Relaxed surfaces of TcCuNb7ScO21 (P1)

Miller indices refer to the conventional cell with roughly a = 6.2 Å, b = 6.2 Å, c = 10.3 Å, alpha = 98.5°, beta = 98.5°, gamma = 62.9°. A slab's termination, or an adsorbate's site, needn't be the most stable one. Unless it was free, the lattice is the bulk crystal's, which may come from another functional.

A (001) slab (4 Cu, 28 Nb, 84 O, 4 Sc and 4 Tc atoms), relaxed in r2SCAN with the first 68 atoms held:
124
Lattice="6.1729 0 0 0.6065 10.9792 0 0 0 33.6818" pbc="T T F"
O 6.127 1.395 11.822
O 4.747 3.24 11.825
O 6.034 5.251 11.776
O 3.343 6.885 11.822
O 1.964 8.73 11.825
O 3.251 10.741 11.776
Nb 4.072 1.257 11.923
O 2.124 4.86 11.891
Nb 1.289 6.747 11.923
O 5.514 10.35 11.891
Nb 0.673 3.354 12.075
Nb 4.063 8.844 12.075
O 4.153 5.132 13.627
O 1.369 10.621 13.627
O 3.763 1.4 13.72
O 0.979 6.889 13.72
O 0.784 3.278 13.83
O 4.173 8.768 13.83
Nb 4.207 5.04 15.39
Nb 1.424 10.529 15.39
O 2.765 3.531 15.544
O 6.155 9.021 15.544
Nb 3.629 1.636 15.647
O 5.036 3.109 15.564
Nb 0.845 7.125 15.647
O 2.253 8.599 15.564
O 1.517 1.496 15.681
O 6.343 5.113 15.728
O 4.907 6.986 15.681
O 3.559 10.603 15.728
O 5.312 0.588 15.95
O 2.529 6.078 15.95
Nb 0.832 3.315 16.059
Nb 4.221 8.804 16.059
O 3.546 1.609 17.623
O 0.763 7.099 17.623
O 4.292 5.084 17.66
O 1.508 10.574 17.66
O 6.157 2.591 17.754
O 1.829 3.996 17.823
O 3.374 8.081 17.754
O 5.219 9.485 17.823
Sc 5.295 0.655 18.12
Sc 2.512 6.145 18.12
Tc 3.709 3.577 18.735
Tc 0.925 9.067 18.735
Cu 2.192 0.63 18.806
Cu 5.582 6.12 18.806
Nb 0.752 3.311 19.502
Nb 4.141 8.801 19.502
O 5.949 1.564 19.929
O 2.487 2.327 19.945
O 5.271 4.257 19.932
O 1.797 5.07 19.943
O 3.166 7.054 19.929
O 5.877 7.816 19.945
O 2.488 9.747 19.932
O 5.187 10.56 19.943
Nb 5.293 0.553 21.542
Nb 2.51 6.042 21.542
O 0.783 3.289 21.619
O 4.173 8.779 21.619
O 1.083 0.736 21.949
O 4.473 6.226 21.949
O 4.565 2.37 21.995
O 3.186 4.214 21.998
O 1.782 7.859 21.995
O 6.575 9.704 21.998
O 6.036 4.348 7.126
O 3.253 9.838 7.126
Cu 1.299 5.436 7.226
Cu 4.688 10.926 7.226
O 5.621 0.883 7.342
O 2.838 6.373 7.342
O 1.73 1.924 7.678
O 5.12 7.413 7.678
O 4.106 3.013 7.894
O 1.322 8.503 7.894
Tc 6.019 2.659 7.956
Tc 3.236 8.148 7.955
Sc 4.252 5.106 8.098
Sc 1.469 10.596 8.099
Nb 2.645 2.346 9.331
Nb 6.034 7.836 9.331
O 0.523 3.062 9.595
O 3.913 8.552 9.595
O 3.189 4.218 9.745
O 6.579 9.708 9.745
O 1.433 0.52 9.764
O 4.823 6.01 9.764
O 4.035 1.262 9.866
O 1.252 6.751 9.866
Nb 4.073 5.088 11.336
Nb 1.29 10.578 11.336
O 2.334 2.355 11.429
O 5.723 7.845 11.429
Nb 5.277 4.346 22.044
Nb 2.494 9.836 22.044
O 3.376 0.348 22.145
Nb 2.52 2.248 22.079
O 0.593 5.837 22.145
Nb 5.909 7.738 22.079
O 5.483 0.559 24.028
O 2.213 2.458 24.014
O 5.455 4.144 23.963
O 2.699 6.048 24.028
O 5.603 7.947 24.014
O 2.672 9.634 23.963
Nb 5.493 0.501 25.763
Nb 2.205 2.509 25.838
Nb 5.505 4.195 25.761
Nb 2.709 5.99 25.763
Nb 5.595 7.999 25.838
Nb 2.722 9.685 25.761
O 1.48 0.55 26.121
O 1.269 4.507 26.106
O 4.87 6.039 26.121
O 4.659 9.997 26.106
O 3.844 1.572 26.193
O 3.538 4.079 26.191
O 1.061 7.061 26.193
O 0.755 9.569 26.191
O 6.259 2.403 26.285
O 3.476 7.893 26.285

A (01-1) slab (6 Cu, 42 Nb, 126 O, 6 Sc and 6 Tc atoms), relaxed in r2SCAN with the first 82 atoms held:
186
Lattice="11.2118 0 0 1.3356 12.237 0 0 0 29.9757" pbc="T T F"
O 5.677 0.217 11.964
O 3.983 5.193 12.027
O 6.344 6.335 11.964
O 4.651 11.312 12.027
Nb 10.453 0.656 12.103
O 10.234 2.623 12.064
Nb 11.121 6.774 12.103
O 10.902 8.741 12.064
O 6.081 2.455 12.327
O 6.749 8.574 12.327
Nb 5.812 4.446 12.354
O 10.705 4.905 12.441
Nb 6.48 10.565 12.354
O 11.373 11.023 12.441
O 1.312 0.273 12.475
O 1.979 6.391 12.475
O 8.408 0.89 12.959
O 1.629 3.16 12.969
O 9.076 7.008 12.959
O 2.297 9.278 12.969
Tc 2.876 1.332 13.46
Tc 3.543 7.45 13.46
Nb 6.777 0.949 13.618
Nb 7.445 7.068 13.618
Sc 2.717 4.693 13.796
Sc 3.385 10.811 13.796
Nb 11.084 3.365 13.855
O 7.004 5.044 13.862
Nb 11.752 9.484 13.855
O 7.672 11.163 13.862
O 10.8 1.303 13.976
O 4.706 3.958 13.965
O 11.468 7.421 13.976
O 5.374 10.076 13.965
O 4.664 1.237 14.523
O 5.331 7.356 14.523
O 9.37 3.825 14.654
O 0.749 4.975 14.669
O 10.038 9.944 14.654
O 1.417 11.094 14.669
O 6.804 2.639 14.806
O 7.471 8.757 14.806
O 2.271 0.311 14.996
O 2.939 6.429 14.996
O 2.908 3.327 15.446
O 3.575 9.446 15.446
O 7.337 0.197 15.495
O 8.005 6.316 15.495
O 0.504 2.614 15.643
Nb 7.855 4.259 15.581
O 1.172 8.733 15.643
Nb 8.523 10.378 15.581
Nb 4.871 2.815 15.655
Nb 5.539 8.934 15.655
Nb 0.173 0.542 15.835
Nb 0.841 6.66 15.835
Cu 4.6 5.906 16.005
Cu 5.268 12.025 16.005
O 9.771 0.61 16.549
O 5.901 4.376 16.48
O 10.439 6.729 16.549
O 6.569 10.494 16.48
O 8.215 2.747 16.989
O 8.883 8.866 16.989
O 5.854 1.606 17.052
Nb 1.781 3.186 17.128
O 1.561 5.154 17.089
O 6.522 7.724 17.052
Nb 2.448 9.305 17.128
O 2.229 11.272 17.089
Nb 7.683 0.858 17.38
O 8.62 4.986 17.352
Nb 8.351 6.977 17.38
O 9.288 11.105 17.352
O 1.365 1.317 17.466
O 3.851 2.803 17.5
O 2.032 7.436 17.466
O 4.518 8.922 17.5
O 10.947 3.421 17.984
O 4.168 5.691 17.994
O 11.615 9.539 17.984
O 4.836 11.809 17.994
O 5.482 4.624 7.329
O 1.167 9.891 7.442
O 5.962 10.709 7.377
O 10.264 0.833 7.87
O 10.76 6.679 7.986
O 2.383 7.05 8.595
Sc 11.954 8.335 8.632
Tc 12.381 11.257 8.678
Tc 1.149 5.507 8.772
O 10.319 11.081 8.799
O 4.487 2.464 8.949
Nb 4.763 4.374 8.857
Nb 5.137 10.522 8.856
Sc 11.29 2.199 8.971
O 8.684 4.97 9.039
Nb 9.133 6.754 9.036
O 4.809 8.657 9.046
Nb 8.575 0.749 9.081
O 3.239 11.322 9.09
O 6.758 1.053 9.35
O 7.357 7.485 9.358
O 2.806 4.575 9.493
O 1.96 1.954 9.568
O 11.244 4.086 9.606
O 9.96 8.616 9.574
O 9.287 2.427 9.66
O 4.089 0.107 9.784
O 4.805 6.209 9.756
O 1.129 9.857 10.039
O 0.146 0.506 10.325
O 5.816 3.763 10.43
O 6.282 9.919 10.427
Nb 5.308 1.728 10.534
O 0.887 7.059 10.473
Nb 5.918 7.883 10.506
Nb 2.303 0.414 10.588
Nb 2.921 6.318 10.558
O 9.717 6.24 10.743
O 8.937 0.114 10.8
Nb 9.471 4.168 10.842
Nb 10.2 10.161 10.809
Cu 2.623 9.177 10.922
Cu 2.116 3.514 11.037
O 3.999 7.942 11.456
O 8.583 10.3 11.474
O 3.533 1.829 11.557
O 7.924 4.207 11.659
Tc 5.416 3.905 18.516
Tc 6.109 10.005 18.546
Nb 9.308 3.469 18.64
Nb 9.95 9.567 18.556
Sc 4.623 1.107 18.746
O 8.923 1.455 18.827
Sc 5.253 7.241 18.81
Nb 3.031 11.97 18.848
O 7.212 6.453 18.926
O 9.526 7.579 18.874
O 6.626 0.392 18.958
O 2.121 3.84 18.997
Nb 2.309 5.896 18.954
O 2.805 9.91 19.025
O 7.212 3.839 19.516
O 7.909 10.022 19.527
O 2.625 1.409 19.624
O 0.063 0.294 19.683
O 0.713 6.385 19.743
O 9.479 5.095 19.903
O 3.363 7.325 19.87
O 10.151 11.19 19.992
O 4.798 2.865 20.084
O 5.454 8.98 20.1
O 10.814 8.858 20.259
O 6.124 11.853 20.279
Nb 9.695 0.666 20.623
O 3.728 11.374 20.604
O 9.818 2.61 20.669
Nb 7.6 5.386 20.727
Cu 6.46 2.206 20.828
Nb 2.625 2.884 20.846
Cu 7.244 8.453 20.812
O 2.981 4.931 20.879
Nb 10.378 6.99 20.853
Nb 8.057 11.624 20.864
O 5.737 5.949 20.966
Nb 3.396 9.373 21.078
O 7.74 0.941 21.331
O 8.473 7.083 21.303
O 0.985 3.158 21.517
O 1.715 9.674 21.574
Nb 10.798 9.961 21.818
Nb 4.075 6.126 21.956
O 8.957 10.304 22.042
Nb 5.129 11.958 21.975
Nb 10.293 3.878 22.146
O 8.289 4.396 22.121
O 3.245 1.567 22.177
O 10.895 5.704 22.157
O 11.379 11.865 22.157
O 3.754 7.942 22.354
O 10.748 8.246 22.515
O 6.923 11.837 22.509
O 4.406 10.387 22.62
O 4.255 5.263 23.418
O 10.362 3.136 23.669
